Relaxed structures: I41md NbAs(001) on Fd-3m Ge(100)

5 cells of NbAs(001) on 4 of Ge(100), with [2-10] along [011]; the film is strained by +3.6% and +3.6% in the plane and −2.9% along its normal. The learned potential PET-MAD placed the film on the substrate, for up to three pairs of terminations. DFT then relaxed up to 6 Å on each side of the interface, with the rest of the substrate held and the rest of the film rigid, and the same atoms of each slab alone.

The interface (20 As, 64 Ge, 8 H and 20 Nb atoms), relaxed in r2SCAN+rVV10:
112
Lattice="8.0016 0 0 0 8.0016 0 0 0 46.08" pbc="T T F"
H 1.194 2.016 6.519
H 2.812 2.007 6.524
H 5.195 2.016 6.519
H 6.813 2.007 6.524
H 1.194 6.016 6.519
H 2.812 6.008 6.524
H 5.195 6.016 6.519
H 6.813 6.008 6.524
Ge 0.005 2.009 7.463
Ge 4.006 2.009 7.463
Ge 0.005 6.01 7.463
Ge 4.006 6.01 7.463
Ge 0.003 0.008 8.841
Ge 4.004 0.008 8.841
Ge 0.003 4.009 8.841
Ge 4.004 4.009 8.841
Ge 2.004 0.005 10.25
Ge 6.004 0.005 10.25
Ge 2.004 4.005 10.25
Ge 6.004 4.005 10.25
Ge 2.001 2.005 11.671
Ge 6.002 2.005 11.671
Ge 2.001 6.005 11.671
Ge 6.002 6.005 11.671
Ge 0 2 13.087
Ge 4.001 2 13.087
Ge 0 6.001 13.087
Ge 4.001 6.001 13.087
Ge 0 0 14.502
Ge 4.001 0 14.502
Ge 0 4.001 14.502
Ge 4.001 4.001 14.502
Ge 2 0 15.916
Ge 6.001 0 15.916
Ge 2 4.001 15.916
Ge 6.001 4.001 15.916
Ge 2 2 17.331
Ge 6.001 2 17.331
Ge 2 6.001 17.331
Ge 6.001 6.001 17.331
Ge 0 2 18.745
Ge 4.001 2 18.745
Ge 0 6.001 18.745
Ge 4.001 6.001 18.745
Ge 0 0 20.16
Ge 4.001 0 20.16
Ge 0 4.001 20.16
Ge 4.001 4.001 20.16
Ge 2 0 21.574
Ge 6.001 0 21.574
Ge 2 4.001 21.574
Ge 6.001 4.001 21.574
Ge 2 2 22.989
Ge 6.001 2 22.989
Ge 2 6.001 22.989
Ge 6.001 6.001 22.989
Ge 0.028 1.935 24.366
Ge 3.974 1.98 24.424
Ge 3.98 6.145 24.392
Ge 0.013 5.973 24.466
Ge 3.866 4.09 25.648
Ge 0.236 3.868 25.821
Ge 7.947 0.019 25.894
Ge 4.049 0.054 26.016
Ge 5.992 3.924 26.73
Ge 1.959 0.04 27.402
Ge 6.066 0.064 27.6
Ge 2.239 3.977 27.635
Ge 6.401 5.673 28.3
Ge 0.923 6.002 28.287
Ge 5.067 2.454 28.371
Ge 0.834 1.987 28.669
Nb 3.206 3.003 30.146
Nb 6.611 1.414 30.15
Nb 1.709 7.879 30.215
Nb 0.066 4.632 30.339
Nb 4.947 6.269 30.384
As 4.097 0.65 31.023
As 2.543 5.418 31.013
As 5.669 3.789 31.063
As 7.353 7.072 31.118
As 0.905 2.24 31.238
Nb 2.543 1.409 33.037
Nb 4.109 4.623 33.006
Nb 0.938 6.217 33.008
Nb 5.708 7.848 33.014
Nb 7.282 3.041 33.078
As 4.903 2.234 33.943
As 1.715 3.828 33.946
As 6.51 5.445 33.937
As 3.327 7.015 33.931
As 0.126 0.621 33.951
Nb 4.115 0.627 35.869
Nb 0.914 2.227 35.869
Nb 5.715 3.828 35.869
Nb 2.514 5.428 35.869
Nb 7.315 7.028 35.869
As 6.513 1.427 36.796
As 3.312 3.028 36.796
As 0.112 4.628 36.796
As 4.913 6.228 36.796
As 1.712 7.829 36.796
Nb 0.112 0.628 38.762
Nb 4.913 2.228 38.762
Nb 1.713 3.829 38.762
Nb 6.513 5.429 38.762
Nb 3.313 7.029 38.762
As 2.51 1.426 39.651
As 7.311 3.027 39.651
As 4.11 4.627 39.651
As 0.91 6.227 39.651
As 5.711 7.827 39.651

The strained slab of I41md NbAs(001) alone (20 As and 20 Nb atoms), relaxed in r2SCAN+rVV10:
40
Lattice="8.0016 0 0 0 8.0016 0 0 0 22.4" pbc="T T F"
Nb 6.509 1.455 6.687
Nb 3.309 3.056 6.686
Nb 0.109 4.656 6.688
Nb 4.909 6.255 6.686
Nb 1.708 7.855 6.687
As 4.109 0.655 6.929
As 0.909 2.254 6.93
As 5.71 3.855 6.919
As 2.509 5.455 6.91
As 7.309 7.056 6.917
Nb 2.508 1.454 8.983
Nb 7.308 3.053 8.98
Nb 4.108 4.653 8.977
Nb 0.908 6.255 8.976
Nb 5.709 7.855 8.98
As 0.107 0.653 9.953
As 4.908 2.254 9.953
As 1.708 3.855 9.952
As 6.509 5.454 9.951
As 3.308 7.054 9.952
Nb 4.109 0.653 11.873
Nb 0.908 2.253 11.873
Nb 5.709 3.854 11.873
Nb 2.508 5.454 11.873
Nb 7.309 7.054 11.873
As 6.507 1.453 12.801
As 3.306 3.054 12.801
As 0.106 4.654 12.801
As 4.907 6.254 12.801
As 1.706 7.854 12.801
Nb 0.106 0.654 14.767
Nb 4.907 2.254 14.767
Nb 1.706 3.855 14.767
Nb 6.507 5.455 14.767
Nb 3.307 7.055 14.767
As 2.504 1.452 15.655
As 7.305 3.053 15.655
As 4.104 4.653 15.655
As 0.904 6.253 15.655
As 5.705 7.853 15.655
